Relaxed crystal structures

CaSiAs2S6 (R-3), relaxed in r2SCAN:
{"group": "R-3", "cell": {"a": 6.246, "c": 18.583}, "sites": [["Ca", "3a", 0, 0, 0], ["Si", "3b", 0, 0, 0.5], ["As", "6c", 0, 0, 0.1852], ["S", "18f", 0.0189, 0.4106, 0.0881]]}

CaSiAs2S6 (P-1), relaxed in r2SCAN:
{"group": "P-1", "cell": {"a": 6.602, "b": 6.662, "c": 12.192, "alpha": 87.1, "beta": 90.94, "gamma": 77.28}, "sites": [["Ca", "2i", -0.0595, 0.7601, -0.087], ["Si", "2i", 0.4855, 0.666, 0.1561], ["As", "2i", 0.2858, 0.3794, 0.365], ["As", "2i", 0.2504, -0.1192, 0.4175], ["S", "2i", 0.2623, 0.8481, 0.0515], ["S", "2i", 0.7927, 0.6179, 0.1082], ["S", "2i", 0.4166, 0.3618, 0.1931], ["S", "2i", 0.5308, 0.7894, 0.3158], ["S", "2i", 0.042, 0.6793, 0.358], ["S", "2i", 0.0499, 0.1814, 0.3301]]}

CaSiAs2S6 (P-1), no spin, relaxed in r2SCAN:
{"group": "P-1", "cell": {"a": 7.099, "b": 7.67, "c": 11.79, "alpha": 87.74, "beta": 80.51, "gamma": 54.92}, "sites": [["Ca", "2i", 0.9653, 0.7605, 0.0601], ["Si", "2i", 0.4211, 0.8247, 0.1553], ["As", "2i", 0.1938, 0.619, 0.4064], ["As", "2i", 0.6725, 0.8071, 0.3815], ["S", "2i", 0.0713, 1.0254, 0.1431], ["S", "2i", 0.6606, 0.6689, 0.0031], ["S", "2i", 0.4955, 0.5788, 0.275], ["S", "2i", 0.5334, 1.0052, 0.2284], ["S", "2i", 0.861, 0.9524, 0.4302], ["S", "2i", 1.0287, 0.5159, 0.2972]]}

CaSiAs2S6 (P21), relaxed in r2SCAN:
{"group": "P2_1", "cell": {"a": 6.156, "b": 8.885, "c": 9.308, "beta": 82.7}, "sites": [["Ca", "2a", -0.0273, 0, 0.0532], ["Si", "2a", 0.4173, 0.2452, 0.0933], ["As", "2a", 0.2115, 0.1265, 0.4413], ["As", "2a", 0.6502, 0.0832, 0.632], ["S", "2a", 0.7496, 0.2733, 0.0801], ["S", "2a", 0.2707, 0.2209, 0.9051], ["S", "2a", 0.3404, 0.0364, 0.2179], ["S", "2a", 0.2153, 0.4201, 0.2098], ["S", "2a", 0.8894, 1.0064, 0.429], ["S", "2a", 0.3661, 0.9466, 0.5746]]}

CaSiAs2S6 (P1), relaxed in r2SCAN:
{"group": "P1", "cell": {"a": 6.051, "b": 8.525, "c": 40.095, "alpha": 91.86, "beta": 94.66, "gamma": 90.32}, "sites": [["Ca", "1a", 0.015, 0.005, 0.0843], ["Ca", "1a", 0.0095, 0.4897, 0.0874], ["Ca", "1a", 0.4959, 0.7708, 0.1546], ["Ca", "1a", 0.5088, 0.2351, 0.0093], ["Ca", "1a", 0.4018, 0.9487, 0.92], ["Ca", "1a", 0.3992, 0.4876, 0.9183], ["Ca", "1a", 0.7612, 0.2111, 0.8691], ["Ca", "1a", -0.0073, 0.729, 0.9948], ["Si", "1a", 0.4451, 0.249, 0.1154], ["Si", "1a", 0.5971, 0.7414, 0.055], ["Si", "1a", 0.7945, 0.7125, 0.889], ["Si", "1a", 0.0456, 0.2236, 0.9498], ["Si", "1a", 0.5716, -0.0315, 0.773], ["Si", "1a", 1.078, 0.2031, 0.7719], ["Si", "1a", 0.6927, 0.697, 0.7391], ["Si", "1a", 0.1919, 0.4708, 0.7391], ["As", "1a", 0.5704, 0.3991, 0.2035], ["As", "1a", 1.0663, 0.9293, 0.2117], ["As", "1a", 0.0908, 0.5571, 0.2409], ["As", "1a", 0.582, 0.0725, 0.2507], ["As", "1a", 0.0211, 0.0182, 0.3756], ["As", "1a", 0.5709, 0.5158, 0.3729], ["As", "1a", 0.4878, 0.8727, 0.3362], ["As", "1a", 0.0563, 0.3649, 0.3336], ["As", "1a", 0.0443, 0.2278, 0.4634], ["As", "1a", 0.4927, 0.7325, 0.4626], ["As", "1a", 0.574, 0.3779, 0.5019], ["As", "1a", 0.0047, 0.8787, 0.5029], ["As", "1a", 0.7277, 0.84, 0.6284], ["As", "1a", 0.2816, 0.341, 0.6305], ["As", "1a", 0.1997, 0.69, 0.5896], ["As", "1a", 0.7691, 0.1954, 0.5913], ["S", "1a", 0.7877, 0.2443, 0.1162], ["S", "1a", 0.2519, 0.7399, 0.0578], ["S", "1a", 0.2765, 0.2499, 0.0661], ["S", "1a", 0.7683, 0.7535, 0.1046], ["S", "1a", 0.3079, 0.0569, 0.1404], ["S", "1a", 0.345, 0.4632, 0.1404], ["S", "1a", 0.7159, 0.5366, 0.0303], ["S", "1a", 0.7111, 0.9354, 0.0286], ["S", "1a", 0.1373, 0.7151, 0.8886], ["S", "1a", 0.6947, 0.2233, 0.943], ["S", "1a", 0.6923, 0.7196, 0.9398], ["S", "1a", 0.1678, 0.2132, 0.9002], ["S", "1a", 0.6428, 0.9091, 0.865], ["S", "1a", 0.6448, 0.5115, 0.8635], ["S", "1a", 0.183, 0.4264, 0.9761], ["S", "1a", 0.1797, 0.031, 0.9768], ["S", "1a", 0.6903, 0.3209, 0.2592], ["S", "1a", 1.0239, 0.803, 0.2601], ["S", "1a", 0.8825, 0.5333, 0.1905], ["S", "1a", 0.7245, 0.0253, 0.1981], ["S", "1a", 0.4208, 0.631, 0.2219], ["S", "1a", 0.2322, 0.151, 0.2347], ["S", "1a", -0.0547, 0.1125, 0.3234], ["S", "1a", 0.5885, 0.6252, 0.322], ["S", "1a", 0.689, 0.9149, 0.3864], ["S", "1a", 0.9152, 0.4165, 0.3841], ["S", "1a", 0.1779, 0.7884, 0.3586], ["S", "1a", 0.3983, 0.2871, 0.3537], ["S", "1a", 0.1206, 0.1286, 0.5152], ["S", "1a", 0.4758, 0.6285, 0.5139], ["S", "1a", 0.3752, 0.3305, 0.4517], ["S", "1a", 0.1485, 0.8325, 0.4523], ["S", "1a", -0.11, 0.4581, 0.4805], ["S", "1a", 0.6678, 0.9607, 0.4816], ["S", "1a", 0.6525, 0.9467, 0.5773], ["S", "1a", 0.2982, 0.4387, 0.5786], ["S", "1a", 0.3968, 0.7382, 0.6398], ["S", "1a", 0.6219, 0.2368, 0.6416], ["S", "1a", 0.879, 0.6112, 0.6097], ["S", "1a", 0.1039, 0.1118, 0.6131], ["S", "1a", 0.2476, 0.0027, 0.7913], ["S", "1a", 0.7503, 0.1804, 0.7904], ["S", "1a", 0.6824, 0.748, 0.7913], ["S", "1a", 0.1847, 0.4304, 0.7914], ["S", "1a", 1.0163, 0.6706, 0.7204], ["S", "1a", 0.5153, 0.4899, 0.7206], ["S", "1a", 0.5812, 0.9201, 0.7206], ["S", "1a", 1.0787, 0.2428, 0.7198]]}

CaSiAs2S6 (P1), relaxed in r2SCAN:
{"group": "P1", "cell": {"a": 5.587, "b": 5.832, "c": 8.997, "alpha": 83.19, "beta": 82.2, "gamma": 90.86}, "sites": [["Ca", "1a", 0.005, 0.114, 0.5], ["Si", "1a", 0.0294, -0.0691, 0.003], ["As", "1a", 0.5484, 0.1922, 0.1712], ["As", "1a", 0.8991, 0.507, 0.8123], ["S", "1a", 0.146, 0.0793, 0.1879], ["S", "1a", 0.6704, 0.8362, 0.0972], ["S", "1a", 1.0995, 0.165, 0.7986], ["S", "1a", 0.2142, 0.6448, 0.9307], ["S", "1a", 0.5268, 0.1592, 0.4171], ["S", "1a", 0.9882, 0.6134, 0.5704]]}

Ca2SiAs4S10 (P-1), no spin, relaxed in r2SCAN:
{"group": "P-1", "cell": {"a": 6.128, "b": 8.739, "c": 16.446, "alpha": 81.08, "beta": 82.82, "gamma": 91.9}, "sites": [["Ca", "1a", 0, 0, 0], ["Ca", "1c", 0, 0.5, 0], ["Ca", "2i", 0.3406, 0.7228, 0.1394], ["Si", "2i", 0.3649, 0.2317, 0.0615], ["As", "2i", 0.3812, 0.2749, 0.2884], ["As", "2i", 0.8555, 0.7845, 0.3038], ["As", "2i", 0.8596, 0.3906, 0.3799], ["As", "2i", 0.3206, 0.9009, 0.4], ["S", "2i", 0.7097, 0.2313, 0.0363], ["S", "2i", 0.2468, 0.2708, 0.94], ["S", "2i", 0.2119, 0.0264, 0.134], ["S", "2i", 0.2573, 0.4127, 0.1266], ["S", "2i", 0.4122, 0.1398, 0.4221], ["S", "2i", 0.7577, 0.6155, 0.4232], ["S", "2i", 0.7205, 0.403, 0.2568], ["S", "2i", 0.5405, 0.8943, 0.2717], ["S", "2i", 0.2102, 0.4867, 0.3305], ["S", "2i", -0.0025, 0.9828, 0.3594]]}

CaSiAs2S6 (P21/c), relaxed in r2SCAN:
{"group": "P2_1/c", "cell": {"a": 13.33, "b": 5.741, "c": 13.752, "beta": 79.15}, "sites": [["Ca", "4e", 0.0664, 0.378, 0.3472], ["Si", "4e", 0.1942, -0.011, 0.1444], ["As", "4e", 0.3829, 0.0957, 0.2854], ["As", "4e", 0.4115, 0.6275, 0.438], ["S", "4e", 0.09, 0.8403, 0.2631], ["S", "4e", 0.1076, 0.1068, 0.0436], ["S", "4e", 0.2591, 0.28, 0.2158], ["S", "4e", 0.3292, 0.7785, 0.0931], ["S", "4e", 0.2983, 0.769, 0.3487], ["S", "4e", 0.3582, 0.2515, 0.4398]]}

BaSiAs2S6 (P21/c), relaxed in r2SCAN:
{"group": "P2_1/c", "cell": {"a": 12.846, "b": 5.822, "c": 14.73, "beta": 83.68}, "sites": [["Ba", "4e", 0.0967, 0.3742, 0.3508], ["Si", "4e", 0.1975, 0.017, 0.1389], ["As", "4e", 0.4055, 0.0974, 0.2967], ["As", "4e", 0.4069, 0.6065, 0.4465], ["S", "4e", 0.1069, 0.8561, 0.247], ["S", "4e", 0.0989, 0.2033, 0.0644], ["S", "4e", 0.3018, 0.2641, 0.1974], ["S", "4e", 0.2994, 0.7603, 0.0682], ["S", "4e", 0.3239, 0.7581, 0.3295], ["S", "4e", 0.3324, 0.256, 0.4322]]}

BaSiAs2S6 (P21), no spin, relaxed in r2SCAN:
{"group": "P2_1", "cell": {"a": 6.333, "b": 9.649, "c": 9.295, "beta": 79.46}, "sites": [["Ba", "2a", -0.0699, 0, 0.1068], ["Si", "2a", 0.4294, 0.2451, 0.0864], ["As", "2a", 0.2524, 0.1242, 0.4614], ["As", "2a", 0.6673, 0.0691, 0.6602], ["S", "2a", 0.7495, 0.2869, 0.0549], ["S", "2a", 0.2889, 0.1958, 0.9083], ["S", "2a", 0.382, 0.0556, 0.2271], ["S", "2a", 0.2117, 0.402, 0.2012], ["S", "2a", 0.9394, 1.0107, 0.4556], ["S", "2a", 0.4104, 0.95, 0.5738]]}

CaSiAs2S6 (P1), relaxed in r2SCAN:
{"group": "P1", "cell": {"a": 6.024, "b": 8.618, "c": 40.269, "alpha": 92.06, "beta": 92.55, "gamma": 90.05}, "sites": [["Ca", "1a", 0.974, 0.028, 0.082], ["Ca", "1a", 0.976, 0.4925, 0.0814], ["Ca", "1a", 0.3773, 0.7698, 0.1329], ["Ca", "1a", 0.507, 0.2475, 0.0069], ["Ca", "1a", 0.4252, 0.9658, 0.9174], ["Ca", "1a", 0.4273, 0.5013, 0.918], ["Ca", "1a", 0.7982, 0.2242, 0.8664], ["Ca", "1a", 1.0027, 0.7461, 0.9924], ["Si", "1a", 0.3937, 0.2652, 0.1116], ["Si", "1a", 0.5912, 0.7553, 0.0516], ["Si", "1a", 0.8272, 0.7286, 0.8878], ["Si", "1a", 0.0603, 0.2383, 0.9478], ["Si", "1a", 0.8348, 0.8863, 0.5148], ["Si", "1a", 0.3346, 0.1134, 0.5147], ["Si", "1a", -0.0266, 0.6092, 0.4846], ["Si", "1a", 0.4734, 0.3821, 0.4847], ["As", "1a", 0.0147, 0.2244, 0.2519], ["As", "1a", 0.5631, 0.7224, 0.2481], ["As", "1a", 0.4935, 0.0878, 0.2124], ["As", "1a", 0.056, 0.5624, 0.209], ["As", "1a", 0.0254, 0.4371, 0.3375], ["As", "1a", 0.4779, 0.9398, 0.3392], ["As", "1a", 0.5436, 0.5852, 0.3763], ["As", "1a", -0.0151, 0.0906, 0.3783], ["As", "1a", 0.3648, 0.7692, 0.7475], ["As", "1a", 0.9155, 0.2717, 0.7513], ["As", "1a", 0.8672, 0.9061, 0.787], ["As", "1a", 0.4318, 0.4313, 0.7904], ["As", "1a", 0.3223, 0.5594, 0.6615], ["As", "1a", 0.7743, 0.0539, 0.6606], ["As", "1a", 0.8186, 0.4102, 0.6234], ["As", "1a", 0.259, 0.9044, 0.6209], ["S", "1a", 0.738, 0.2659, 0.111], ["S", "1a", 0.2447, 0.757, 0.0583], ["S", "1a", 0.2467, 0.2556, 0.0614], ["S", "1a", 0.7559, 0.7627, 0.1006], ["S", "1a", 0.2655, 0.0726, 0.1366], ["S", "1a", 0.2679, 0.4688, 0.1359], ["S", "1a", 0.7031, 0.5545, 0.025], ["S", "1a", 0.7041, 0.9477, 0.0252], ["S", "1a", 0.1718, 0.7277, 0.8884], ["S", "1a", 0.7098, 0.2368, 0.9411], ["S", "1a", 0.71, 0.7383, 0.938], ["S", "1a", 0.1959, 0.2309, 0.8988], ["S", "1a", 0.6846, 0.9212, 0.8628], ["S", "1a", 0.6866, 0.5251, 0.8635], ["S", "1a", 0.1882, 0.4391, 0.9744], ["S", "1a", 0.1888, 0.0459, 0.9741], ["S", "1a", 0.9489, 0.314, 0.2001], ["S", "1a", 0.6063, 0.8393, 0.1977], ["S", "1a", 0.684, 0.1158, 0.2629], ["S", "1a", 0.9056, 0.6252, 0.2593], ["S", "1a", 0.1797, 0.9978, 0.2342], ["S", "1a", 0.3997, 0.4962, 0.2295], ["S", "1a", 0.0966, 0.339, 0.3886], ["S", "1a", 0.4385, 0.8315, 0.3892], ["S", "1a", 0.3597, 0.5396, 0.3261], ["S", "1a", 0.1345, 0.0383, 0.3279], ["S", "1a", 0.8674, 0.6646, 0.3557], ["S", "1a", 0.6434, 0.166, 0.3591], ["S", "1a", 0.33, 0.6797, 0.7993], ["S", "1a", 0.9889, 0.1547, 0.8017], ["S", "1a", 1.0278, 0.8778, 0.7365], ["S", "1a", 0.2515, 0.3689, 0.7401], ["S", "1a", 0.5407, -0.0041, 0.7651], ["S", "1a", 0.7635, 0.4978, 0.7699], ["S", "1a", 0.3603, 0.6553, 0.6101], ["S", "1a", 0.7024, 0.1643, 0.6109], ["S", "1a", 0.6639, 0.4586, 0.6734], ["S", "1a", 0.4379, 0.9537, 0.6715], ["S", "1a", 0.1535, 0.3305, 0.6442], ["S", "1a", 0.9275, 0.8293, 0.6398], ["S", "1a", 0.5016, 0.9111, 0.5318], ["S", "1a", 0.003, 0.0937, 0.5322], ["S", "1a", -0.06, 0.6717, 0.5359], ["S", "1a", 0.4411, 0.3352, 0.5359], ["S", "1a", 0.3066, 0.5845, 0.4676], ["S", "1a", 0.8051, 0.4018, 0.4673], ["S", "1a", 0.8681, 0.8237, 0.4635], ["S", "1a", 0.3669, 0.1604, 0.4634]]}

CaSiAs2S6 (Cm), relaxed in r2SCAN:
{"group": "Cm", "cell": {"a": 5.806, "b": 17.29, "c": 5.571, "beta": 103.78}, "sites": [["Ca", "2a", 0, 0, 0], ["Si", "2a", 0.4506, 0, 0.5214], ["As", "4b", 0.1691, 0.3134, 0.4381], ["S", "2a", 0.0926, 0, 0.5159], ["S", "2a", 0.4941, 0, 0.1641], ["S", "4b", 0.0602, 0.2054, 0.6185], ["S", "4b", 0.1253, 0.3995, 0.7371]]}

CaSiAs2S6 (P1), relaxed in r2SCAN:
{"group": "P1", "cell": {"a": 6.158, "b": 8.46, "c": 31.819, "alpha": 88.23, "beta": 92.86, "gamma": 89.43}, "sites": [["Ca", "1a", 0.048, 0, 0.1086], ["Ca", "1a", 0.0567, 0.5201, 0.0975], ["Ca", "1a", 0.5627, 0.2726, 0.0097], ["Ca", "1a", 0.4922, 0.0584, 0.8899], ["Ca", "1a", 0.5052, 0.5394, 0.8999], ["Ca", "1a", 0.0568, 0.7893, 0.9885], ["Si", "1a", 0.5045, 0.2506, 0.1391], ["Si", "1a", 0.6494, 0.7688, 0.0655], ["Si", "1a", 0.9341, 0.8089, 0.8583], ["Si", "1a", 0.1156, 0.2919, 0.9325], ["Si", "1a", 0.8891, 0.7539, 0.3744], ["Si", "1a", 0.7758, 0.8035, 0.4561], ["As", "1a", 0.3827, 0.1238, 0.2365], ["As", "1a", 0.8851, 0.0793, 0.2937], ["As", "1a", 0.9662, 0.6297, 0.2768], ["As", "1a", 0.4626, 0.5874, 0.224], ["As", "1a", 0.7204, 0.95, 0.5519], ["As", "1a", 0.7508, 0.4889, 0.5403], ["As", "1a", 1.2425, 0.9819, 0.5993], ["As", "1a", 0.2561, 0.4568, 0.5988], ["As", "1a", 0.2353, 0.9754, 0.7084], ["As", "1a", 0.3143, 0.4493, 0.7126], ["As", "1a", 0.755, 0.9489, 0.7617], ["As", "1a", 0.8384, 0.4709, 0.7725], ["S", "1a", 0.8335, 0.2712, 0.136], ["S", "1a", 0.3044, 0.7748, 0.0659], ["S", "1a", 0.3173, 0.2506, 0.0818], ["S", "1a", 0.7867, 0.7469, 0.1278], ["S", "1a", 0.7639, 0.5784, 0.029], ["S", "1a", 0.7758, 0.9767, 0.0353], ["S", "1a", 0.4359, 0.0263, 0.1718], ["S", "1a", 0.3225, 0.4282, 0.1723], ["S", "1a", 0.2656, 0.7907, 0.8599], ["S", "1a", 0.7707, 0.2845, 0.9324], ["S", "1a", 0.7782, 0.8049, 0.9159], ["S", "1a", 0.2205, 0.3136, 0.8703], ["S", "1a", 0.2472, 0.4828, 0.9686], ["S", "1a", 0.2601, 0.0835, 0.9632], ["S", "1a", 0.8424, 1.0365, 0.8273], ["S", "1a", 0.7395, 0.6296, 0.8259], ["S", "1a", 0.0562, 0.0059, 0.235], ["S", "1a", 0.5832, 0.936, 0.279], ["S", "1a", 0.2816, 0.4843, 0.2804], ["S", "1a", 0.775, 0.4514, 0.2368], ["S", "1a", 0.8402, 0.5452, 0.3395], ["S", "1a", 0.0841, 0.9164, 0.3409], ["S", "1a", 1.0582, 0.6939, 0.4333], ["S", "1a", 0.6011, 0.8559, 0.3973], ["S", "1a", 0.5686, 0.6565, 0.4916], ["S", "1a", 0.8529, 1.0149, 0.4885], ["S", "1a", 0.4235, 1.115, 0.5489], ["S", "1a", 1.0605, 0.6278, 0.5519], ["S", "1a", 0.9259, 0.12, 0.5913], ["S", "1a", 0.5847, 0.5756, 0.5982], ["S", "1a", 0.3768, 1.121, 0.6552], ["S", "1a", 0.1609, 0.5904, 0.6563], ["S", "1a", 0.9359, 0.1261, 0.7197], ["S", "1a", 0.6338, 0.586, 0.7167], ["S", "1a", 0.4386, 1.0863, 0.761], ["S", "1a", 0.1495, 0.5993, 0.7609]]}

CaSiAs2S6 (P1), relaxed in r2SCAN:
{"group": "P1", "cell": {"a": 6.107, "b": 8.674, "c": 29.545, "alpha": 90.58, "beta": 85.45, "gamma": 89.45}, "sites": [["Ca", "1a", 0.991, 0.008, 0.1141], ["Ca", "1a", 0.0095, 0.5276, 0.1019], ["Ca", "1a", 0.5767, 0.2652, 0.0092], ["Ca", "1a", 0.5795, 0.033, 0.881], ["Ca", "1a", 0.5896, 0.5127, 0.8912], ["Ca", "1a", 0.0854, 0.7786, 0.9853], ["Si", "1a", 0.426, 0.2677, 0.1464], ["Si", "1a", 0.6227, 0.7706, 0.068], ["Si", "1a", 0.0407, 0.777, 0.8477], ["Si", "1a", 0.1779, 0.273, 0.9264], ["Si", "1a", 0.9375, 0.119, 0.4092], ["Si", "1a", 0.8914, 0.4398, 0.3996], ["As", "1a", 0.23, 0.1518, 0.2541], ["As", "1a", 0.6887, 0.1148, 0.3155], ["As", "1a", 0.8263, 0.6627, 0.2945], ["As", "1a", 0.3764, 0.6329, 0.2284], ["As", "1a", 1.0287, 0.8984, 0.5126], ["As", "1a", 1.0986, 0.4398, 0.5003], ["As", "1a", 0.5016, 0.9019, 0.5751], ["As", "1a", 0.5658, 0.4169, 0.5649], ["As", "1a", 0.4276, 0.9331, 0.6907], ["As", "1a", 0.5348, 0.4028, 0.689], ["As", "1a", 0.9105, 0.9137, 0.7446], ["As", "1a", 1.0189, 0.4309, 0.7557], ["S", "1a", 0.7612, 0.2827, 0.1411], ["S", "1a", 0.2747, 0.7766, 0.0693], ["S", "1a", 0.2734, 0.2543, 0.085], ["S", "1a", 0.7212, 0.7586, 0.1352], ["S", "1a", 0.7597, 0.5784, 0.0287], ["S", "1a", 0.7673, 0.9695, 0.0353], ["S", "1a", 0.329, 0.057, 0.1827], ["S", "1a", 0.2338, 0.453, 0.1816], ["S", "1a", 0.3729, 0.7598, 0.8513], ["S", "1a", 0.8308, 0.2654, 0.9255], ["S", "1a", 0.8414, 0.7819, 0.9093], ["S", "1a", 0.3268, 0.2841, 0.8594], ["S", "1a", 0.2839, 0.4656, 0.9653], ["S", "1a", 0.2982, 0.0734, 0.9598], ["S", "1a", 0.9747, -0.0026, 0.8153], ["S", "1a", 0.8711, 0.5994, 0.8112], ["S", "1a", 0.9063, 0.0276, 0.2536], ["S", "1a", 0.4003, 0.9706, 0.2967], ["S", "1a", 0.1656, 0.5562, 0.2938], ["S", "1a", 0.6766, 0.4971, 0.2438], ["S", "1a", 0.6677, 0.5471, 0.3589], ["S", "1a", 0.7838, 0.948, 0.371], ["S", "1a", 0.1206, 0.2772, 0.366], ["S", "1a", 0.7009, 0.2809, 0.4407], ["S", "1a", 1.0407, 0.6031, 0.4414], ["S", "1a", 0.1765, 1.028, 0.4498], ["S", "1a", 0.7047, 0.0278, 0.5193], ["S", "1a", 0.4013, 0.5752, 0.5157], ["S", "1a", 0.1899, 0.0401, 0.5663], ["S", "1a", 0.8868, 0.5492, 0.56], ["S", "1a", 0.6046, 0.0584, 0.6319], ["S", "1a", 0.4287, 0.5434, 0.6293], ["S", "1a", 0.1199, 0.0822, 0.7004], ["S", "1a", 0.8588, 0.5296, 0.6939], ["S", "1a", 0.5981, 0.0553, 0.7463], ["S", "1a", 0.3412, 0.5539, 0.7427]]}

Ca3Si2As2S10 (P212121), no spin, relaxed in r2SCAN:
{"group": "P2_12_12_1", "cell": {"a": 6.145, "b": 8.453, "c": 32.984}, "sites": [["Ca", "4a", 0.4135, 0.236, 0.1042], ["Ca", "4a", 0.4205, 0.7541, 0.0969], ["Ca", "4a", 0.95, 0.495, 0.0102], ["Si", "4a", 0.8611, 0.4908, 0.1358], ["Si", "4a", 0.0228, -0.0027, 0.0643], ["As", "4a", 0.6696, 0.3791, 0.2288], ["As", "4a", 0.1561, 0.3441, 0.2845], ["S", "4a", 0.1933, 0.5036, 0.1337], ["S", "4a", 0.6774, 0.0024, 0.0643], ["S", "4a", 0.691, 0.4876, 0.0803], ["S", "4a", 0.1429, 0.9875, 0.1245], ["S", "4a", 0.1484, 0.8006, 0.0303], ["S", "4a", 0.1572, 0.2007, 0.0342], ["S", "4a", 0.7618, 0.2739, 0.1674], ["S", "4a", 0.6925, 0.683, 0.1668], ["S", "4a", 0.346, 0.2504, 0.2289], ["S", "4a", 0.8523, 0.2041, 0.2712]]}

CaSiAs2S6 (C2), relaxed in r2SCAN:
{"group": "C2", "cell": {"a": 26.883, "b": 6.619, "c": 12.778, "beta": 108.35}, "sites": [["Ca", "4c", 0.0476, 0.0005, 0.3729], ["Ca", "4c", 0.0487, 0.5, 0.6897], ["Si", "4c", 0.0859, 0.487, 0.3495], ["Si", "4c", 0.0872, 0.9864, 0.7635], ["As", "4c", 0.0958, 0.1954, 0.0159], ["As", "4c", 0.0958, 0.6963, 0.1087], ["As", "4c", 0.1684, 0.3619, 0.6081], ["As", "4c", 0.1687, 0.8619, 0.612], ["S", "4c", 0.0313, 0.3329, 0.2236], ["S", "4c", 0.0329, 0.832, 0.818], ["S", "4c", 0.0543, 0.1074, 0.6042], ["S", "4c", 0.0537, 0.6081, 0.4662], ["S", "4c", 0.1206, 0.7473, 0.2971], ["S", "4c", 0.1218, 0.2465, 0.8621], ["S", "4c", 0.1459, 0.2674, 0.4254], ["S", "4c", 0.1474, 0.7676, 0.7662], ["S", "4c", 0.1517, 0.4358, 0.1153], ["S", "4c", 0.152, 0.9363, 0.0848], ["S", "4c", 0.2283, 0.1133, 0.6741], ["S", "4c", 0.2281, 0.6121, 0.623]]}

BaSiAs2S6 (C2), no spin, relaxed in r2SCAN:
{"group": "C2", "cell": {"a": 27.852, "b": 6.765, "c": 13.002, "beta": 108.08}, "sites": [["Ba", "4c", 0.0516, 0.0005, 0.3708], ["Ba", "4c", 0.0539, 0.4998, 0.6973], ["Si", "4c", 0.093, 0.4797, 0.3408], ["Si", "4c", 0.0956, 0.9791, 0.7815], ["As", "4c", 0.1002, 0.2325, 0.0153], ["As", "4c", 0.0997, 0.7325, 0.1138], ["As", "4c", 0.1682, 0.3549, 0.5991], ["As", "4c", 0.1685, 0.8552, 0.6185], ["S", "4c", 0.0414, 0.3526, 0.2068], ["S", "4c", 0.0444, 0.8513, 0.848], ["S", "4c", 0.0595, 0.0634, 0.6189], ["S", "4c", 0.0579, 0.5637, 0.4571], ["S", "4c", 0.1303, 0.7345, 0.3016], ["S", "4c", 0.1329, 0.2331, 0.8712], ["S", "4c", 0.1526, 0.2712, 0.4202], ["S", "4c", 0.1552, 0.7718, 0.7791], ["S", "4c", 0.1526, 0.4946, 0.0853], ["S", "4c", 0.1523, 0.9953, 0.1168], ["S", "4c", 0.2255, 0.1086, 0.6669], ["S", "4c", 0.2251, 0.6079, 0.6227]]}

CaSiAs2S6 (C2), relaxed in r2SCAN+rVV10:
{"group": "C2", "cell": {"a": 26.033, "b": 6.591, "c": 12.647, "beta": 108.94}, "sites": [["Ca", "4c", 0.0478, 0.0023, 0.3711], ["Ca", "4c", 0.0518, 0.5005, 0.6916], ["Si", "4c", 0.0863, 0.4885, 0.3467], ["Si", "4c", 0.0913, 0.9863, 0.7659], ["As", "4c", 0.0996, 0.1904, 0.0173], ["As", "4c", 0.0992, 0.6927, 0.1073], ["As", "4c", 0.1717, 0.3626, 0.6079], ["As", "4c", 0.1726, 0.8619, 0.6107], ["S", "4c", 0.0294, 0.3355, 0.2178], ["S", "4c", 0.0354, 0.8329, 0.8218], ["S", "4c", 0.0563, 0.1066, 0.6041], ["S", "4c", 0.0541, 0.6088, 0.4658], ["S", "4c", 0.1229, 0.7503, 0.2972], ["S", "4c", 0.1279, 0.2477, 0.8649], ["S", "4c", 0.1477, 0.2655, 0.4232], ["S", "4c", 0.1531, 0.7656, 0.7686], ["S", "4c", 0.1572, 0.4292, 0.1217], ["S", "4c", 0.1583, 0.9307, 0.0856], ["S", "4c", 0.2342, 0.1146, 0.6744], ["S", "4c", 0.2336, 0.6108, 0.6205]]}
